Relaxed structures from a DFT study of an O vacancy in a stack of amorphous HfO2 between TiN(111) electrodes with 5.2 more O per nm²

They can include metastable forms and reference structures, such as a clean host or a free molecule. Learned potentials proposed many of the starting structures, and made any amorphous part.

A periodic cell (Hf53N45O119Ti60), relaxed in r2SCAN:
277
Lattice="10.79 0 0 0.415 10.782 0 -0.3295 0.1799 26.0816" pbc="T T T"
Ti 7.966 1.796 0.024
Ti 6.643 6.808 0.031
Ti 4.673 8.993 0.038
Ti 7.531 9.781 0.022
Ti 5.842 3.975 0.053
N 8.398 0.132 1.115
N 0.473 0.844 1.109
N 3.348 1.556 1.08
N 6.274 2.268 1.105
N 9.191 3.019 1.122
N 1.29 3.731 1.07
N 4.167 4.462 1.066
N 7.133 5.144 1.11
N 10.026 5.883 1.113
N 2.148 6.613 1.066
N 7.935 8.041 1.092
N 10.841 8.741 1.062
N 2.96 9.512 1.071
N 5.891 10.213 1.141
N 5.032 7.318 1.151
Ti 6.692 0.62 2.329
Ti 9.605 1.333 2.275
Ti 1.699 2.045 2.292
Ti 4.613 2.762 2.28
Ti 7.525 3.485 2.296
Ti 10.435 4.221 2.303
Ti 2.548 4.932 2.261
Ti 5.427 5.637 2.305
Ti 8.357 6.354 2.299
Ti 0.466 7.089 2.254
Ti 3.38 7.801 2.281
Ti 6.296 8.513 2.304
Ti 9.199 9.237 2.288
Ti 1.3 9.965 2.288
Ti 4.206 10.698 2.277
N 2.124 0.388 3.548
N 2.94 3.248 3.541
N 0.877 5.405 3.538
N 3.779 6.125 3.536
N 9.603 7.559 3.541
N 1.716 8.29 3.53
N 4.62 9.018 3.539
N 10.44 10.445 3.546
N 5.032 1.098 3.572
N 7.934 1.819 3.573
N 10.838 2.538 3.559
N 5.856 3.97 3.551
N 8.777 4.682 3.562
N 6.703 6.846 3.551
N 7.527 9.727 3.574
Ti 8.438 0.134 4.777
Ti 0.45 0.881 4.829
Ti 3.381 1.57 4.836
Ti 6.235 2.385 4.778
Ti 9.172 2.999 4.835
Ti 1.292 3.728 4.841
Ti 4.175 4.434 4.786
Ti 7.136 5.19 4.82
Ti 10.006 5.882 4.833
Ti 2.119 6.598 4.752
Ti 5.039 7.339 4.809
Ti 7.935 8.053 4.807
Ti 10.853 8.762 4.811
Ti 2.976 9.504 4.813
Ti 5.79 10.155 4.797
O 6.686 0.624 5.997
N 9.592 1.346 6.017
N 4.598 2.771 6.003
N 7.507 3.514 6.017
N 2.498 4.928 5.953
N 5.471 5.666 5.97
N 8.345 6.362 6.013
N 0.465 7.09 5.972
N 3.392 7.838 5.964
N 6.283 8.517 6.028
N 9.209 9.253 5.953
N 1.288 9.949 6.016
N 4.21 10.686 6.016
N 1.691 2.069 6.069
N 10.425 4.221 6.071
Ti 3.745 6.107 6.982
Ti 2.14 0.344 7.095
Ti 5.806 3.995 7.113
Ti 9.57 7.572 7.058
Ti 1.764 8.213 7.109
Ti 10.335 10.466 7.147
Ti 5.014 1.103 7.175
Ti 7.976 1.845 7.194
Ti 10.761 2.557 7.195
Ti 2.983 3.326 7.15
Ti 8.739 4.7 7.218
Ti 0.915 5.499 7.163
Ti 6.722 6.84 7.19
Ti 4.653 9.053 7.18
Ti 7.61 9.697 7.155
N 8.279 0.203 8.329
O 6.251 2.415 8.332
O 5.004 7.295 8.274
O 3.352 1.568 8.363
O 1.293 3.833 8.377
O 4.151 4.591 8.351
O 7.071 5.039 8.402
O 10.003 6.07 8.396
O 2.305 6.562 8.42
O 10.925 8.729 8.397
O 2.853 9.482 8.351
O 5.998 10.109 8.374
O 9.033 2.896 8.488
O 0.336 0.664 8.629
O 8.047 8.138 8.561
Hf 4.037 6.338 9.728
Hf 1.459 9.898 9.831
Hf 9.903 7.61 9.936
Hf 9.35 1.091 9.99
Hf 6.861 3.612 10.002
Hf 7.269 9.527 10.092
Hf 3.632 1.336 10.263
Hf 1 4.313 10.315
O 9.382 9.811 10.443
O 10.651 2.716 10.502
O 7.583 1.772 10.722
O 5.453 5.167 10.694
O 5.076 2.64 10.845
O 0.244 6.135 10.812
O 3.135 10.432 10.815
O 5.603 10.842 10.841
O 5.911 8.161 10.878
O 3.288 7.714 10.973
O 0.72 8.487 10.997
O 2.416 2.749 11.121
O 8.229 4.824 11.068
O 2.713 5.295 11.216
O 8.441 7.588 11.338
O 0.252 0.378 11.487
Hf 4.527 9.198 11.911
Hf 6.854 6.046 12.06
Hf 1.635 7.024 12.099
Hf 6.229 1.266 12.239
Hf 4.123 4.007 12.156
O 7.575 10.142 12.162
Hf 0.703 2.256 12.429
O 0.357 4.258 12.486
O 9.364 2.251 12.668
Hf 9.096 4.278 12.914
O 2.56 8.822 12.982
Hf 8.741 8.787 13.065
O 2.218 0.933 13.179
O 5.28 5.211 13.28
O 4.8 2.46 13.429
O 10.757 7.839 13.437
Hf 1.15 10.25 13.418
O 5.172 10.643 13.41
O 4.909 7.958 13.546
O 7.484 7.271 13.624
O 2.708 3.752 13.777
O 9.923 10.332 13.787
O 2.083 6.481 14.146
O 6.934 1.376 14.225
O 0.275 1.481 14.432
Hf 6.341 3.69 14.391
Hf 9.064 1.409 14.529
Hf 3.144 1.936 14.683
O 8.45 3.391 14.688
O 9.548 5.551 14.652
Hf 3.319 8.144 14.822
O 7.723 9.449 14.936
Hf 6.088 10.757 15.148
Hf 6.245 7.365 15.176
O 2.047 9.784 15.21
Hf 0.178 6.758 15.287
Hf 2.918 4.886 15.531
O 6.76 5.454 15.576
O 4.693 3.847 15.687
O 4.3 6.56 15.68
O 5.092 9.045 15.837
O 4.215 0.975 16.114
O 10.281 8.526 16.122
O 2.372 2.812 16.323
O 1.039 5.097 16.286
Hf 8.588 4.643 16.366
O 1.905 7.469 16.514
O 8.74 0.993 16.552
O 7.035 3.191 16.711
Hf 8.706 9.672 16.84
O 7.249 8.055 16.993
Hf 1.264 9.371 17.028
O 9.922 3.334 17.268
O 9.8 6.106 17.328
O 6.863 10.728 17.275
Hf 5.514 4.665 17.486
O 1.592 0.453 17.633
O 3.42 5.059 17.589
O 3.385 9.015 17.763
O 7.412 5.33 17.927
O 10.453 10.294 17.905
Hf 10.535 1.512 18.042
Hf 5.453 9.173 17.966
Hf 3.189 1.856 18.059
Hf 7.16 1.803 18.191
Hf 0.417 4.718 18.238
Hf 3.068 6.964 18.208
O 5.177 2.746 18.254
O 5.138 7.066 18.266
Hf 8.295 7.009 18.546
O 8.61 9.095 18.838
O 1.086 2.828 18.962
O 1.218 8.664 19.019
O 4.574 10.838 18.98
O 8.999 1.621 19.321
O 1.61 5.972 19.358
Hf 2.669 10.142 19.543
O 7.241 3.378 19.708
O 5.133 5.012 19.744
O 9.85 4.663 19.842
O 6.281 1.094 19.902
O 5.969 8.838 19.93
Hf 10.297 9.447 19.929
O 0.489 0.359 20.046
O 3.401 2.728 19.958
O 3.45 7.808 20.131
O 7.5 6.587 20.297
Hf 5.332 3.059 20.413
Hf 5.384 6.835 20.527
Hf 8.862 3.141 20.827
Hf 1.769 1.936 20.853
Hf 5.576 10.608 20.954
Hf 9.472 6.335 21.148
Hf 1.926 6.837 21.218
O 0.054 7.858 21.185
O 3.218 10.839 21.472
O -0.096 2.618 21.834
O 4.914 1.611 21.994
O 3.634 6.055 21.967
O 10.075 10.227 21.986
O 0.6 5.537 22.146
O 8.505 4.723 22.166
O 7.305 10.254 22.2
O 7.743 2.118 22.348
O 2.477 3.34 22.411
O 5.598 4.079 22.391
O 6.21 6.844 22.446
O 1.87 8.455 22.526
O 5.045 9.163 22.469
O 8.836 7.67 22.602
Hf 8.45 0.442 23.191
Hf 7.029 8.529 23.189
Hf 10.685 8.6 23.221
Hf 0.653 3.82 23.297
Hf 3.744 4.652 23.346
Hf 3.334 9.571 23.312
Hf 7.072 5.292 23.405
Hf 5.939 2.284 23.514
O 8.854 9.479 24.487
O 2.173 5.027 24.628
O 0.919 9.989 24.604
O 6.532 0.742 24.69
O 4.344 2.979 24.689
O 7.121 3.658 24.731
O 5.13 5.658 24.688
O 9.257 1.45 24.786
O 1.282 2.35 24.759
O 10.117 4.356 24.781
O 7.903 6.523 24.793
O 0.11 7.303 24.774
O 3.187 8.1 24.795
O 3.857 10.846 24.789
O 6.052 8.689 24.921
Ti 1.742 0.6 25.971
Ti 4.685 1.239 26.049
Ti 10.493 2.669 26.046
Ti 2.607 3.378 26.048
Ti 0.538 5.625 26.012
Ti 3.493 6.392 26.014
Ti 9.25 7.676 26.048
Ti 1.416 8.475 26.028
Ti 10.181 10.613 26.035
Ti 8.518 4.854 26.068

A periodic cell (Hf53N45O119Ti60), relaxed in r2SCAN:
277
Lattice="10.79 0 0 0.415 10.782 0 -0.3295 0.1799 26.0816" pbc="T T T"
Ti 8.022 1.786 0.006
Ti 5.911 3.945 0.036
Ti 6.708 6.798 0.026
Ti 4.75 8.975 0.018
Ti 7.616 9.75 0.017
N 4.236 4.458 1.025
N 2.201 6.608 1.043
N 3.026 9.478 1.043
N 8.465 0.113 1.108
N 3.39 1.54 1.106
N 6.354 2.242 1.091
N 9.234 2.993 1.108
N 1.353 3.689 1.092
N 7.193 5.121 1.095
N 10.072 5.884 1.098
N 5.09 7.307 1.132
N 8.001 8.03 1.089
N 10.902 8.727 1.059
N 5.981 10.187 1.113
N 0.564 0.856 1.161
Ti 4.71 2.765 2.228
Ti 2.63 4.937 2.204
Ti 4.288 10.64 2.223
Ti 6.769 0.595 2.313
Ti 9.666 1.301 2.279
Ti 7.567 3.465 2.305
Ti 10.455 4.216 2.252
Ti 5.499 5.635 2.28
Ti 8.411 6.343 2.279
Ti 0.53 7.079 2.256
Ti 3.445 7.767 2.266
Ti 6.353 8.482 2.301
Ti 9.262 9.222 2.309
Ti 1.366 9.934 2.272
Ti 1.767 2.029 2.584
N 3.15 3.373 3.389
N 2.263 0.194 3.456
N 5.127 1.058 3.539
N 10.738 2.579 3.491
N 5.929 3.945 3.544
N 0.923 5.411 3.527
N 3.848 6.117 3.527
N 9.66 7.548 3.54
N 1.777 8.258 3.528
N 4.695 8.973 3.538
N 7.991 1.79 3.571
N 8.812 4.671 3.552
N 6.762 6.816 3.551
N 7.604 9.691 3.563
N 10.518 10.444 3.595
O 1.839 2.084 4.658
Ti 4.237 4.401 4.74
Ti 8.419 0.126 4.849
Ti 3.604 1.437 4.766
Ti 6.322 2.272 4.831
Ti 9.24 2.967 4.819
Ti 1.255 3.869 4.771
Ti 7.17 5.148 4.808
Ti 10.017 5.877 4.812
Ti 2.193 6.584 4.779
Ti 5.091 7.297 4.805
Ti 8.009 8.027 4.799
Ti 10.91 8.754 4.835
Ti 3.03 9.457 4.772
Ti 5.948 10.146 4.829
Ti 0.465 0.824 4.961
N 2.559 4.863 5.949
N 6.77 0.581 6.025
N 4.613 2.719 6.003
N 7.561 3.465 6.03
N 5.507 5.627 5.962
N 8.38 6.338 5.978
N 0.515 7.079 5.977
N 3.448 7.787 5.976
N 6.371 8.479 6.038
N 9.257 9.224 5.989
N 4.306 10.63 6.021
N 9.632 1.311 6.125
N 10.453 4.228 6.059
N 1.323 9.92 6.083
N 1.522 1.869 6.891
Ti 3.8 6.021 7.025
Ti 9.61 7.523 7.049
Ti 5.796 3.96 7.115
Ti 0.962 5.473 7.139
Ti 1.833 8.179 7.136
Ti 2.289 0.208 7.179
Ti 5.162 1.055 7.175
Ti 7.925 1.842 7.176
Ti 3.005 3.277 7.199
Ti 8.763 4.724 7.194
Ti 6.781 6.769 7.18
Ti 4.695 8.975 7.151
Ti 7.627 9.676 7.159
Ti 10.712 2.66 7.307
Ti 10.414 10.379 7.256
O 5.051 7.235 8.259
O 3.531 1.484 8.419
O 6.316 2.405 8.383
O 1.316 3.919 8.434
O 4.191 4.514 8.363
O 7.107 5.032 8.408
O 9.996 5.962 8.382
O 6.034 10.034 8.393
O 2.364 6.534 8.468
O 10.92 8.605 8.501
O 2.864 9.42 8.45
O 9.108 2.705 8.623
O 8.056 8.035 8.556
O 0.134 0.457 8.966
O 8.703 10.586 9.204
Hf 4.02 6.62 9.837
Hf 9.794 7.442 9.84
Hf 6.786 3.722 10.004
Hf 1.473 9.748 9.973
Hf 7.178 9.471 10.081
Hf 9.467 1.389 10.249
Hf 3.641 1.385 10.306
Hf 1.18 4.448 10.304
O -0.015 2.919 10.615
O 5.358 5.242 10.721
O 7.599 2.004 10.801
O 0.25 6.165 10.784
O 2.863 7.985 10.831
O 5.549 8.097 10.812
O 5.083 2.679 10.868
O 3.053 10.579 10.939
O 5.592 10.84 10.859
O 8.195 4.998 11.118
O 0.26 8.63 11.14
O 2.474 2.891 11.179
O 8.339 7.921 11.203
O 2.75 5.491 11.334
O 0.182 0.504 11.637
Hf 4.384 9.273 11.95
O 7.85 10.304 11.969
Hf 6.259 1.325 12.207
Hf 4.111 4.065 12.161
Hf 6.72 6.008 12.165
Hf 1.41 7.126 12.186
O 9.4 2.353 12.649
Hf 0.787 2.51 12.58
O 0.329 4.473 12.65
Hf 9.053 4.372 12.958
O 2.426 8.904 13.017
Hf 8.764 8.829 13.093
O 2.266 1.087 13.291
O 4.795 2.494 13.428
O 5.206 5.265 13.374
O 5.272 10.6 13.362
O 10.547 7.682 13.462
O 4.775 7.974 13.516
Hf 1.189 10.478 13.495
O 7.416 7.353 13.571
O 2.64 3.81 13.789
O 9.97 10.36 13.862
O 6.936 1.404 14.189
O 1.999 6.561 14.179
Hf 6.312 3.718 14.415
Hf 9.039 1.454 14.545
O 0.246 1.622 14.48
O 8.416 3.415 14.699
O 9.424 5.585 14.739
Hf 3.217 2.07 14.801
Hf 3.251 8.185 14.851
O 7.743 9.505 14.899
Hf 6.101 10.774 15.143
Hf 6.193 7.367 15.175
O 2.047 9.846 15.267
Hf 0.101 6.743 15.362
Hf 2.876 4.968 15.547
O 6.691 5.47 15.623
O 4.612 3.834 15.673
O 4.255 6.601 15.674
O 5.088 9.063 15.811
O 4.236 0.972 16.132
O 10.264 8.54 16.14
O 0.996 5.091 16.288
O 2.346 2.844 16.407
Hf 8.548 4.639 16.418
O 8.725 1.008 16.537
O 1.87 7.474 16.542
O 6.987 3.196 16.709
Hf 8.697 9.692 16.847
O 7.244 8.061 16.949
Hf 1.24 9.384 17.059
O 9.898 3.336 17.296
O 6.858 10.731 17.269
O 9.782 6.114 17.356
Hf 5.482 4.673 17.529
O 3.398 5.099 17.584
O 1.582 0.459 17.671
O 3.378 9.025 17.758
O 10.431 10.311 17.919
O 7.382 5.342 17.954
Hf 5.441 9.184 17.969
Hf 10.533 1.521 18.074
Hf 3.172 1.858 18.124
Hf 7.147 1.815 18.214
Hf 3.048 6.995 18.238
O 5.158 2.754 18.272
Hf 0.41 4.714 18.274
O 5.125 7.076 18.256
Hf 8.268 7.035 18.563
O 8.586 9.11 18.835
O 1.082 2.83 18.993
O 1.21 8.673 19.026
O 4.562 10.836 18.995
O 8.986 1.614 19.333
O 1.6 5.977 19.373
Hf 2.66 10.142 19.57
O 7.243 3.376 19.714
O 5.128 5.012 19.733
O 9.849 4.663 19.845
O 6.267 1.095 19.896
O 5.961 8.833 19.921
O 3.401 2.736 19.994
Hf 10.278 9.444 19.954
O 0.481 0.358 20.062
O 3.444 7.816 20.144
O 7.493 6.589 20.305
Hf 5.341 3.052 20.443
Hf 5.376 6.833 20.543
Hf 1.772 1.929 20.896
Hf 8.867 3.133 20.855
Hf 5.583 10.601 20.981
Hf 9.479 6.336 21.152
O 0.066 7.854 21.187
Hf 1.933 6.815 21.253
O 3.204 10.846 21.49
O -0.083 2.626 21.842
O 4.928 1.598 22.008
O 3.658 6.037 21.962
O 10.072 10.219 21.983
O 0.601 5.523 22.148
O 8.513 4.723 22.163
O 7.322 10.241 22.166
O 7.763 2.11 22.337
O 2.503 3.33 22.416
O 5.621 4.069 22.379
O 6.215 6.842 22.445
O 1.887 8.437 22.524
O 5.041 9.169 22.475
O 8.845 7.663 22.593
Hf 8.459 0.447 23.218
Hf 7.045 8.528 23.166
Hf 10.7 8.605 23.227
Hf 0.686 3.812 23.322
Hf 3.321 9.577 23.336
Hf 3.777 4.629 23.356
Hf 7.085 5.293 23.419
Hf 5.958 2.275 23.539
O 8.93 9.454 24.477
O 6.637 0.697 24.647
O 2.198 5.018 24.621
O 1.003 9.981 24.576
O 1.331 2.324 24.75
O 4.353 2.971 24.698
O 7.176 3.636 24.712
O 5.184 5.641 24.677
O 0.161 7.287 24.749
O 9.332 1.442 24.78
O 10.162 4.336 24.795
O 7.96 6.509 24.786
O 3.243 8.083 24.776
O 3.912 10.841 24.797
O 6.115 8.672 24.911
Ti 1.781 0.601 25.984
Ti 4.758 1.23 26.012
Ti 8.571 4.833 26.049
Ti 0.578 5.637 26
Ti 3.55 6.389 25.995
Ti 9.315 7.67 26.039
Ti 1.479 8.454 26.009
Ti 10.237 10.59 26.028
Ti -0.217 2.639 26.07
Ti 2.651 3.333 26.05

A periodic cell (Hf53N45O119Ti60), relaxed in r2SCAN:
277
Lattice="10.79 0 0 0.415 10.782 0 -0.3295 0.1799 26.0816" pbc="T T T"
Ti 5.936 3.971 0.048
Ti 6.755 6.827 0.032
Ti 4.772 8.997 0.02
Ti 7.641 9.77 0.008
N 10.951 8.752 1.042
N 8.509 0.128 1.092
N 0.579 0.836 1.092
N 3.456 1.559 1.085
N 6.364 2.275 1.089
N 9.287 3.019 1.113
N 1.387 3.734 1.055
N 4.266 4.467 1.058
N 7.223 5.148 1.094
N 10.125 5.883 1.093
N 2.245 6.612 1.058
N 5.126 7.327 1.133
N 8.033 8.05 1.093
N 3.061 9.509 1.053
N 5.998 10.222 1.121
Ti 2.645 4.944 2.246
Ti 0.583 7.095 2.229
Ti 6.812 0.634 2.302
Ti 9.718 1.321 2.261
Ti 1.797 2.041 2.268
Ti 4.706 2.767 2.289
Ti 7.617 3.489 2.277
Ti 10.538 4.218 2.297
Ti 5.531 5.646 2.284
Ti 8.454 6.352 2.271
Ti 3.474 7.795 2.273
Ti 6.399 8.526 2.293
Ti 9.311 9.234 2.29
Ti 1.411 9.97 2.285
Ti 4.307 10.691 2.272
N 2.243 0.39 3.534
N 5.146 1.101 3.541
N 8.068 1.826 3.541
N 0.174 2.537 3.548
N 3.05 3.25 3.532
N 5.978 3.97 3.532
N 8.894 4.691 3.543
N 0.987 5.401 3.534
N 3.886 6.128 3.53
N 6.815 6.851 3.535
N 9.721 7.574 3.52
N 1.823 8.291 3.525
N 4.728 9.022 3.53
N 7.647 9.735 3.54
N 10.553 10.458 3.542
Ti 9.257 2.978 4.744
Ti 10.114 5.992 4.748
Ti 8.478 0.138 4.812
Ti 0.602 0.87 4.812
Ti 3.507 1.559 4.82
Ti 6.389 2.297 4.783
Ti 1.501 3.696 4.795
Ti 4.328 4.446 4.763
Ti 7.263 5.178 4.791
Ti 2.216 6.588 4.766
Ti 5.164 7.35 4.779
Ti 8.045 8.061 4.779
Ti 10.979 8.814 4.79
Ti 3.086 9.495 4.785
Ti 5.975 10.229 4.797
O 10.54 4.208 5.882
N 5.605 5.686 5.925
N 3.504 7.809 5.942
N 6.848 0.634 5.992
N 9.74 1.381 5.983
N 4.731 2.767 5.994
N 7.685 3.527 5.999
N 2.607 4.921 5.97
N 8.471 6.364 5.996
N 0.599 7.029 5.997
N 6.399 8.529 5.985
N 9.332 9.294 5.997
N 1.392 9.962 6.026
N 4.34 10.685 6.011
N 1.799 2.077 6.102
Ti 3.905 6.068 6.983
Ti 9.742 7.597 6.98
Ti 2.264 0.346 7.106
Ti 5.237 1.087 7.141
Ti 8.032 1.869 7.103
Ti 5.965 4.025 7.053
Ti 1.868 8.219 7.066
Ti 4.745 9.008 7.13
Ti 7.604 9.681 7.064
Ti 3.113 3.352 7.175
Ti 6.825 6.842 7.161
Ti 10.529 10.574 7.234
Ti 8.933 4.769 7.303
Ti 0.974 5.291 7.315
Ti 0.087 2.463 7.385
O 3.56 1.543 8.303
O 6.429 2.445 8.316
O 4.445 4.589 8.28
O 5.094 7.284 8.265
O 3.063 9.408 8.328
N 10.36 4.076 8.393
O 7.215 5.038 8.377
O 9.881 6.399 8.431
O 2.407 6.577 8.362
O 0.24 8.783 8.409
O 6.154 10.164 8.397
O 9.319 1.412 8.522
O 7.955 8.185 8.535
O 0.883 0.601 8.621
O 1.986 3.868 8.655
Hf 3.97 6.591 9.792
Hf 1.642 9.714 9.791
Hf 9.749 7.796 9.895
Hf 6.648 3.731 9.982
O 9.081 10.003 10.004
Hf 0.726 4.351 10.127
Hf 3.499 1.444 10.229
Hf 7.061 9.435 10.157
Hf 9.263 1.139 10.535
O 10.642 2.647 10.588
O 7.414 1.905 10.721
O 5.3 5.259 10.721
O 0.103 6.268 10.739
O 2.893 8.027 10.739
O 5.053 0.087 10.845
O 4.936 2.718 10.824
O 5.548 8.123 10.852
O 3.009 10.615 10.952
O 8.068 4.872 11.09
O 0.424 8.696 11.103
O 2.355 2.824 11.233
O 2.651 5.525 11.27
O 8.23 7.789 11.296
O 0.12 0.443 11.686
Hf 4.322 9.302 11.97
Hf 3.92 4.098 12.119
Hf 6.677 6.019 12.149
Hf 1.367 7.098 12.075
O 7.581 10.23 12.127
Hf 6.094 1.324 12.229
Hf 0.699 2.418 12.518
O 0.166 4.376 12.473
O 9.199 2.228 12.604
Hf 8.935 4.286 12.918
O 2.413 8.867 12.99
Hf 8.631 8.782 13.143
O 2.142 1.01 13.336
O 5.129 5.232 13.328
O 4.677 2.518 13.387
O 10.51 7.727 13.436
O 5.099 10.653 13.411
O 4.754 7.981 13.534
Hf 1.072 10.373 13.469
O 7.352 7.279 13.649
O 2.524 3.792 13.787
O 9.843 10.318 13.861
O 6.791 1.399 14.226
O 1.924 6.529 14.151
O 0.106 1.589 14.449
Hf 6.21 3.697 14.39
Hf 8.922 1.407 14.54
O 8.329 3.379 14.684
O 9.388 5.539 14.695
Hf 3.132 2.026 14.759
Hf 3.175 8.139 14.818
O 7.633 9.472 14.941
Hf 6.108 7.347 15.207
Hf 5.997 10.75 15.17
Hf 10.831 6.731 15.305
O 1.957 9.776 15.252
Hf 2.797 4.931 15.534
O 6.616 5.436 15.613
O 4.538 3.807 15.669
O 4.178 6.564 15.671
O 4.999 9.039 15.843
O 10.184 8.51 16.138
O 4.143 0.968 16.155
O 0.923 5.071 16.267
O 2.266 2.813 16.38
Hf 8.486 4.618 16.384
O 1.802 7.439 16.541
O 8.634 0.984 16.556
O 6.929 3.179 16.711
Hf 8.625 9.668 16.856
O 7.171 8.04 16.984
Hf 1.175 9.349 17.05
O 9.833 3.319 17.287
O 9.719 6.086 17.34
O 6.78 10.711 17.285
Hf 5.424 4.649 17.502
O 3.328 5.061 17.583
O 1.523 0.431 17.657
O 3.309 9.003 17.772
O 7.323 5.323 17.939
O 10.373 10.292 17.912
Hf 5.377 9.159 17.98
Hf 10.479 1.504 18.051
Hf 3.117 1.84 18.085
Hf 7.099 1.795 18.198
Hf 0.358 4.699 18.239
Hf 2.99 6.964 18.221
O 5.108 2.732 18.263
O 5.065 7.052 18.254
Hf 8.227 7.001 18.551
O 8.535 9.085 18.843
O 1.024 2.813 18.976
O 1.148 8.655 19.03
O 4.511 10.815 19.002
O 8.944 1.603 19.329
O 1.542 5.961 19.366
Hf 2.604 10.125 19.558
O 7.198 3.363 19.712
O 5.077 4.992 19.722
O 9.805 4.666 19.835
O 6.22 1.086 19.896
O 5.909 8.817 19.942
Hf 10.23 9.43 19.944
O 3.352 2.712 19.972
O 0.433 0.345 20.058
O 3.397 7.796 20.132
O 7.454 6.566 20.303
Hf 5.29 3.042 20.42
Hf 5.332 6.81 20.529
Hf 8.832 3.134 20.825
Hf 1.729 1.916 20.867
Hf 5.526 10.599 20.968
Hf 9.445 6.332 21.145
Hf 1.901 6.806 21.236
O 0.036 7.845 21.194
O 3.169 10.84 21.484
O -0.113 2.621 21.838
O 3.637 6.031 21.947
O 4.899 1.604 22.011
O 10.061 10.212 21.99
O 0.576 5.516 22.149
O 8.492 4.718 22.161
O 7.295 10.258 22.174
O 7.753 2.108 22.335
O 2.494 3.34 22.405
O 5.617 4.071 22.375
O 6.176 6.841 22.441
O 1.873 8.412 22.53
O 5.005 9.185 22.491
O 8.812 7.672 22.594
Hf 6.997 8.534 23.133
Hf 8.453 0.445 23.21
Hf 10.688 8.595 23.219
Hf 0.675 3.803 23.29
Hf 3.774 4.634 23.339
Hf 3.275 9.594 23.343
Hf 7.078 5.307 23.415
Hf 5.966 2.28 23.507
O 8.97 9.475 24.5
O 2.233 5.043 24.627
O 1.056 9.988 24.565
O 6.642 0.736 24.66
O 1.366 2.35 24.748
O 4.391 2.986 24.694
O 7.183 3.653 24.707
O 5.191 5.646 24.683
O 9.353 1.458 24.753
O 10.19 4.36 24.789
O 7.982 6.502 24.788
O 0.182 7.304 24.764
O 3.267 8.097 24.787
O 3.951 10.854 24.788
O 6.144 8.691 24.912
Ti 1.86 0.628 25.966
Ti 4.771 1.242 26.032
Ti -0.211 2.665 26.037
Ti 2.703 3.375 26.033
Ti 0.635 5.633 26
Ti 3.572 6.397 26.009
Ti 9.328 7.687 26.029
Ti 1.518 8.466 26.014
Ti 10.278 10.622 26.014
Ti 7.735 1.988 26.077
Ti 8.602 4.853 26.051
